Relaxed structures: Al0.1875Ga0.8125N/In0.375Al0.625N on GaN(10−10)

Each layer is strained to the substrate's lattice, and an alloy is one quasirandom cell.

A superlattice of the two layers (Al26Ga26In12N64), relaxed in r2SCAN:
128
Lattice="10.362 0 0 0 6.364 0 0 0 22.4111" pbc="T T T"
N 5.818 1.589 0.791
N 0.682 1.571 0.871
Ga 3.849 1.568 0.883
Ga 9.059 1.606 0.9
Ga 9.119 4.749 0.945
N 0.733 4.779 0.894
Ga 3.803 4.787 0.922
N 5.743 4.773 1.01
Al 1.277 0.005 1.794
N 3.166 0.014 1.834
Ga 6.452 0.02 1.804
Al 1.288 3.165 1.775
N 3.188 3.161 1.836
Ga 6.438 3.159 1.811
N 8.403 3.177 1.829
N 8.417 6.36 1.786
Ga 3.864 0.003 3.643
N 5.819 0.015 3.639
Ga 9.056 0 3.619
N 0.659 3.177 3.571
Al 3.851 3.174 3.626
N 5.754 3.165 3.638
Ga 9.062 3.177 3.635
N 0.656 6.363 3.584
Ga 1.291 1.589 4.532
N 3.247 1.625 4.538
N 8.413 1.588 4.527
N 3.252 4.734 4.528
Ga 1.292 4.769 4.526
Ga 6.443 4.764 4.534
N 8.41 4.771 4.52
Ga 6.449 1.597 4.561
Ga 9.077 1.587 6.341
Ga 9.073 4.776 6.337
N 0.688 1.584 6.406
Ga 3.847 1.589 6.397
N 5.804 1.591 6.393
N 0.688 4.779 6.402
Ga 3.849 4.774 6.392
N 5.806 4.774 6.379
N 8.419 3.182 7.215
N 8.411 6.363 7.219
Ga 6.451 0 7.3
Al 1.278 3.182 7.264
N 3.171 3.183 7.299
Ga 6.463 3.183 7.288
Al 1.29 6.363 7.291
N 3.192 6.363 7.354
Ga 9.068 0.002 9.028
Ga 9.06 3.181 9.033
N 0.678 0.001 9.101
Al 3.856 0.002 9.144
N 5.747 0.005 9.124
N 0.671 3.181 9.052
Ga 3.868 3.183 9.12
N 5.809 3.181 9.122
N 8.357 1.583 9.867
N 8.358 4.783 9.859
Ga 1.342 1.616 10.022
Ga 1.341 4.748 10.018
Ga 6.412 4.782 10.033
N 3.306 1.571 10.079
Ga 6.411 1.587 10.055
N 3.302 4.797 10.073
In 9.023 4.769 11.849
Al 3.932 1.609 11.888
In 9.021 1.596 11.863
N 0.78 1.751 11.876
N 0.78 4.611 11.872
Al 3.93 4.762 11.876
N 5.831 4.788 11.913
N 5.835 1.588 11.962
N 3.414 0.002 12.675
Al 1.448 3.182 12.867
N 3.347 3.187 12.871
Al 6.323 3.214 12.871
N 8.16 3.185 12.867
Al 6.446 6.344 12.868
In 1.313 6.361 12.895
N 8.349 6.361 13.05
N 0.934 3.184 14.742
In 9.155 3.216 14.688
N 5.718 3.334 14.68
N 5.951 6.24 14.662
In 3.875 6.35 14.736
Al 3.831 3.209 14.782
Al 9.058 6.34 14.795
N 0.65 6.343 14.931
N 8.546 1.496 15.679
In 6.446 1.625 15.71
Al 6.433 4.776 15.691
N 8.309 4.87 15.666
Al 1.356 1.581 15.753
N 3.256 1.705 15.805
N 3.226 4.667 15.827
Al 1.357 4.771 15.764
N 0.84 1.457 17.562
Al 3.894 1.598 17.614
Al 3.935 4.77 17.589
N 5.853 4.77 17.58
In 9.005 4.787 17.636
N 0.775 4.906 17.551
N 5.78 1.607 17.732
In 9.078 1.568 17.681
N 3.417 3.198 18.432
Al 6.305 0.014 18.593
In 1.321 3.195 18.65
Al 6.433 3.175 18.592
Al 1.434 6.352 18.555
N 3.336 6.351 18.565
N 8.145 6.361 18.676
N 8.342 3.181 18.832
N 5.707 0.134 20.403
N 5.96 3.07 20.39
N 0.88 6.356 20.415
Al 3.811 0.015 20.468
In 9.112 0.021 20.511
In 3.878 3.164 20.487
Al 9.045 3.157 20.591
N 0.62 3.158 20.678
Al 6.45 1.589 21.389
In 6.468 4.809 21.44
N 3.152 1.461 21.477
Al 1.291 1.555 21.47
N 8.338 1.696 21.525
N 8.571 4.657 21.542
Al 1.287 4.784 21.47
N 3.181 4.896 21.471
